Relaxed structures: P3121 IrGe4(10-11) on Fdd2 Ba3P4(100)

1 cell of IrGe4(10-11) on 1 of Ba3P4(100), with [1-210] along [001]; the film is strained by −0.4% and −3.7% in the plane and +1.3% along its normal. The learned potential PET-MAD placed the film on the substrate, for up to three pairs of terminations. DFT then relaxed up to 6 Å on each side of the interface, with the rest of the substrate held and the rest of the film rigid, and the same atoms of each slab alone.

The interface (18 Ba, 36 Ge, 9 Ir and 24 P atoms), relaxed in r2SCAN+rVV10:
87
Lattice="6.1838 0 0 3.0919 9.1085 0 0 0 50.4" pbc="T T F"
P 4.902 2.938 7.313
P 5.081 4.742 8.444
Ba 2.022 3.933 8.637
Ba 5.094 7.509 9.541
Ba 4.992 1.709 9.996
P 4.453 4.696 10.721
P 1.821 1.351 10.852
P 2.807 6.134 11.228
P 3.121 0.003 12.054
Ba 6.239 5.976 13.067
Ba 0.003 0 13.16
Ba 3.145 3.077 13.238
P 6.146 9.052 14.313
P 6.314 3.161 14.595
P 4.768 7.716 15.431
P 7.691 4.498 15.712
Ba 7.783 7.631 16.788
Ba 1.599 1.478 16.943
Ba 4.641 4.554 16.866
P 7.691 4.611 18.019
P 4.768 1.393 18.3
P 6.314 5.947 19.137
P 6.146 0.056 19.418
Ba 3.145 6.032 20.494
Ba 3.095 0 20.572
Ba 6.237 3.077 20.649
P 9.238 9.052 21.725
P 3.222 3.161 22.006
P 7.86 7.716 22.843
P 4.6 4.498 23.124
Ba 4.674 7.636 24.203
Ba 1.551 4.54 24.293
Ba 4.696 1.478 24.369
P 4.615 4.623 25.443
P 1.615 1.445 25.751
P 3.216 5.939 26.559
P 3.061 0.01 26.695
Ba 6.242 6.001 27.974
Ba 3.169 3.063 28.091
Ba 3.203 8.948 28.082
P 3.299 0.09 28.913
P 5.193 7.916 30.333
Ge 8.433 6.814 30.443
Ge 7.043 3.625 30.652
Ge 4.25 4.917 30.706
Ge 5.253 1.903 31.04
Ir 6.285 6.048 31.642
Ir 3.262 8.838 31.635
Ir 3.118 2.98 31.77
Ge 2.421 0.688 31.972
Ge 2.282 5.165 32.62
Ge 7.251 8.156 32.628
Ge 4.195 6.883 32.781
Ge 6.129 0.903 33.861
Ge 1.707 2.834 33.859
Ge 4.512 2.833 33.869
Ge 5.994 4.88 33.888
Ge 2.386 0.527 35.034
Ge 7.393 7.839 35.147
Ge 4.037 6.678 35.251
Ge 2.228 4.98 35.504
Ir 3.132 2.747 36.052
Ir 3.277 8.88 36.135
Ir 6.221 5.902 36.217
Ge 5.361 3.634 36.743
Ge 4.307 0.823 37.115
Ge 0.987 1.943 37.115
Ge 5.473 8.134 37.249
Ge 2.914 3.819 38.345
Ge 4.787 5.81 38.389
Ge 7.583 5.814 38.388
Ge 2.982 7.778 38.389
Ge 5.463 3.411 39.489
Ge 1.198 1.673 39.623
Ge 4.082 0.542 39.683
Ge 5.443 7.948 40.302
Ir 6.198 5.624 40.528
Ir 3.289 2.743 40.56
Ir 3.16 8.851 40.611
Ge 8.35 6.682 41.261
Ge 3.967 4.982 41.41
Ge 7.223 3.543 41.616
Ge 5.232 1.779 41.939
Ge 4.818 8.921 42.656
Ge 6.268 6.751 43.036
Ge 2.777 2.143 43.123
Ge 8.505 8.585 43.158

The slab of Fdd2 Ba3P4(100) alone (18 Ba and 24 P atoms), relaxed in r2SCAN+rVV10:
42
Lattice="6.1838 0 0 3.0919 9.1085 0 0 0 35.84" pbc="T T F"
P 4.902 2.938 6.537
P 5.081 4.742 7.668
Ba 2.022 3.933 7.861
Ba 5.094 7.509 8.765
Ba 4.992 1.709 9.22
P 4.453 4.696 9.945
P 1.821 1.351 10.076
P 2.807 6.134 10.452
P 3.121 0.003 11.278
Ba 6.239 5.976 12.291
Ba 0.003 0 12.384
Ba 3.145 3.077 12.461
P 6.146 9.052 13.537
P 6.314 3.161 13.819
P 4.768 7.716 14.655
P 7.691 4.498 14.936
Ba 7.783 7.631 16.012
Ba 4.641 4.554 16.09
Ba 1.599 1.478 16.167
P 7.691 4.611 17.243
P 4.768 1.393 17.524
P 6.314 5.947 18.361
P 6.146 0.056 18.642
Ba 3.145 6.032 19.718
Ba 3.095 0 19.796
Ba 6.237 3.077 19.873
P 9.238 9.052 20.949
P 3.222 3.161 21.23
P 7.86 7.716 22.067
P 4.6 4.498 22.348
Ba 1.584 4.502 23.517
Ba 4.612 7.739 23.474
Ba 4.673 1.442 23.629
P 4.682 4.578 24.612
P 1.361 1.577 25.35
P 3.374 5.919 25.811
P 2.977 0.185 25.974
Ba 6.548 6.348 26.624
Ba 3.498 3.029 27.188
Ba 3.574 8.584 28.001
P 3.516 0.283 28.291
P 6.554 7.537 29.317

The strained slab of P3121 IrGe4(10-11) alone (36 Ge and 9 Ir atoms), relaxed in r2SCAN+rVV10:
45
Lattice="6.1838 0 0 3.0919 9.1085 0 0 0 25.6" pbc="T T F"
Ge 8.462 6.895 6.529
Ge 4.264 5.067 6.723
Ge 7.107 3.67 6.83
Ge 5.207 1.93 6.993
Ir 6.425 5.882 7.639
Ir 3.12 8.965 7.627
Ge 2.274 0.737 7.653
Ir 3.143 3.015 7.688
Ge 7.098 8.17 8.511
Ge 4.382 7.063 8.568
Ge 2.445 5.231 8.698
Ge 6.115 0.903 9.828
Ge 1.753 2.811 9.796
Ge 4.521 2.842 9.819
Ge 6.016 4.847 9.869
Ge 2.409 0.527 10.939
Ge 7.421 7.818 11.036
Ge 4.096 6.71 11.083
Ge 2.288 5.008 11.427
Ir 3.154 2.744 11.984
Ir 6.242 5.899 12.149
Ir 3.299 8.877 12.067
Ge 5.382 3.631 12.675
Ge 4.329 0.82 13.047
Ge 1.009 1.94 13.047
Ge 5.495 8.132 13.181
Ge 2.936 3.816 14.278
Ge 4.808 5.807 14.321
Ge 7.604 5.812 14.321
Ge 3.004 7.775 14.321
Ge 5.485 3.409 15.421
Ge 4.103 0.539 15.615
Ge 1.22 1.671 15.555
Ge 5.464 7.945 16.234
Ir 3.31 2.74 16.492
Ir 6.219 5.621 16.46
Ir 3.182 8.848 16.543
Ge 8.372 6.679 17.193
Ge 3.989 4.979 17.342
Ge 7.245 3.541 17.548
Ge 5.253 1.777 17.872
Ge 4.84 8.918 18.588
Ge 6.289 6.748 18.969
Ge 2.798 2.14 19.055
Ge 8.526 8.583 19.09

The interface (18 Ba, 36 Ge, 9 Ir and 24 P atoms), relaxed in r2SCAN+rVV10:
87
Lattice="6.1838 0 0 3.0919 9.1085 0 0 0 50.4" pbc="T T F"
P 4.902 2.938 7.38
P 5.081 4.742 8.511
Ba 2.022 3.933 8.705
Ba 5.094 7.509 9.608
Ba 4.992 1.709 10.063
P 4.453 4.696 10.789
P 1.821 1.351 10.92
P 2.807 6.134 11.295
P 3.121 0.003 12.121
Ba 6.239 5.976 13.134
Ba 0.003 0 13.227
Ba 3.145 3.077 13.305
P 6.146 9.052 14.381
P 6.314 3.161 14.662
P 4.768 7.716 15.498
P 7.691 4.498 15.78
Ba 4.641 4.554 16.933
Ba 7.783 7.631 16.855
Ba 1.599 1.478 17.011
P 7.691 4.611 18.086
P 4.768 1.393 18.368
P 6.314 5.947 19.204
P 6.146 0.056 19.485
Ba 3.095 0 20.639
Ba 3.145 6.032 20.561
Ba 6.237 3.077 20.717
P 9.238 9.052 21.792
P 3.222 3.161 22.074
P 7.86 7.716 22.91
P 4.6 4.498 23.191
Ba 7.736 4.622 24.289
Ba 4.66 7.716 24.345
Ba 4.643 1.486 24.455
P 4.625 4.654 25.492
P 1.501 1.504 25.88
P 3.253 6.003 26.579
P 3.008 0.226 26.951
Ba 3.05 3.265 28.025
Ba 6.371 5.887 28.009
Ba 6.048 0.491 28.456
P 6.115 8.847 29.128
P 4.506 7.439 29.777
Ge 7.035 3.401 30.533
Ge 2.728 5.504 30.643
Ge 2.984 1.43 30.871
Ge 4.444 3.468 30.887
Ge 0.495 1.081 31.844
Ge 5.048 7.165 32.038
Ge 7.884 8.439 32.085
Ge 6.832 5.473 32.41
Ir 5.924 3.242 32.932
Ir 2.65 0.268 33.043
Ir 2.856 6.415 33.06
Ge 3.654 4.143 33.458
Ge 4.738 1.317 33.998
Ge 1.89 2.462 33.983
Ge 3.571 8.608 34.126
Ge 6.09 4.304 35.221
Ge 4.251 6.28 35.236
Ge 7.643 6.281 35.225
Ge 6.123 8.268 35.279
Ge 3.572 3.956 36.363
Ge 4.96 1.043 36.498
Ge 1.646 2.159 36.498
Ge 3.673 8.458 36.882
Ir 2.815 6.184 37.395
Ir 5.762 3.209 37.478
Ir 2.818 0.231 37.56
Ge 6.776 7.083 38.123
Ge 1.65 4.254 38.487
Ge 4.961 5.375 38.468
Ge 3.56 2.437 38.614
Ge 1.443 0.156 39.717
Ge 4.27 0.166 39.728
Ge 6.035 2.087 39.716
Ge 3.032 7.261 39.685
Ge 6.631 6.832 40.814
Ge 1.994 3.913 41.041
Ge 4.694 5.025 40.975
Ge 3.729 2.244 41.822
Ir 5.94 9.072 41.783
Ir 5.969 3.149 41.896
Ir 2.631 6.216 41.869
Ge 0.774 1.048 42.524
Ge 8.16 8.46 42.654
Ge 4.818 7.029 42.779
Ge 6.798 5.186 43.042

The strained slab of P3121 IrGe4(10-11) alone (36 Ge and 9 Ir atoms), relaxed in r2SCAN+rVV10:
45
Lattice="6.1838 0 0 3.0919 9.1085 0 0 0 25.6" pbc="T T F"
Ge 3.157 0.792 6.478
Ge 6.615 3.525 6.505
Ge 2.85 5.333 6.712
Ge 4.156 3.107 7.028
Ge 0.72 1.246 7.712
Ge 8.016 8.606 8.052
Ge 5.071 7.123 8.236
Ge 6.856 5.426 8.385
Ir 5.887 3.247 9.048
Ir 2.657 0.254 9.074
Ir 2.834 6.471 9.098
Ge 3.594 4.15 9.367
Ge 4.72 1.331 10.049
Ge 1.872 2.447 10.014
Ge 3.567 8.681 10.144
Ge 6.078 4.326 11.269
Ge 4.255 6.301 11.262
Ge 7.658 6.286 11.275
Ge 6.141 8.274 11.318
Ge 3.583 3.97 12.413
Ge 4.971 1.057 12.547
Ge 1.657 2.173 12.547
Ge 3.684 8.473 12.931
Ir 2.826 6.199 13.444
Ir 5.773 3.223 13.528
Ir 2.829 0.245 13.61
Ge 6.787 7.098 14.172
Ge 1.661 4.268 14.536
Ge 4.972 5.389 14.518
Ge 3.572 2.451 14.663
Ge 3.043 7.276 15.735
Ge 1.454 0.17 15.767
Ge 4.281 0.181 15.778
Ge 6.046 2.102 15.766
Ge 6.642 6.846 16.863
Ge 4.705 5.039 17.025
Ge 2.006 3.927 17.091
Ir 5.951 9.086 17.832
Ge 3.74 2.258 17.872
Ir 5.98 3.163 17.945
Ir 2.642 6.23 17.918
Ge 0.786 1.063 18.573
Ge 8.171 8.475 18.703
Ge 4.829 7.043 18.829
Ge 6.809 5.2 19.092
